Relaxed structures from a DFT study of a free-standing (100) film of 6 cation layers cut from brookite (Pbca) TiO2; indexed on a 9.2 × 5.4 × 5.1 Å cell, in-plane lattice relaxed, with areas as cut, bare

They can include metastable forms, forms that only their symmetry keeps from distorting, and reference structures, such as a clean host or a free molecule. Many lattices were held, and may come from another functional. Learned potentials proposed many of the starting structures, and made any amorphous part.

A film (24 O and 12 Ti atoms), relaxed in r2SCAN+rVV10 with the lattice free:
36
Lattice="5.2705 0 0 0 5.461 0 0 0 27.1" pbc="T T F"
O 0.284 0.821 6.993
O 2.919 1.881 6.993
Ti 1.783 0.795 7.989
Ti 4.419 1.909 7.989
O 3.617 0.792 9.122
O 0.982 1.913 9.121
O 4.363 3.555 9.067
O 1.728 4.611 9.066
Ti 0.726 3.425 10.217
Ti 3.361 4.74 10.216
O 2.433 3.3 11.118
O 5.068 4.866 11.118
O 2.427 0.551 11.509
O 5.063 2.154 11.509
Ti 0.752 0.639 12.404
Ti 3.387 2.064 12.403
O 4.306 0.789 13.481
O 1.67 1.915 13.481
O 3.579 3.519 13.619
O 0.944 4.646 13.619
Ti 1.862 3.37 14.697
Ti 4.497 4.795 14.696
O 0.187 3.281 15.591
O 2.822 4.884 15.591
O 0.182 0.569 15.982
O 2.817 2.135 15.982
Ti 1.889 0.694 16.883
Ti 4.524 2.009 16.883
O 3.523 0.823 18.033
O 0.888 1.88 18.033
O 4.269 3.521 17.978
O 1.634 4.643 17.979
Ti 0.832 3.525 19.111
Ti 3.467 4.639 19.111
O 2.331 3.552 20.107
O 4.966 4.611 20.107
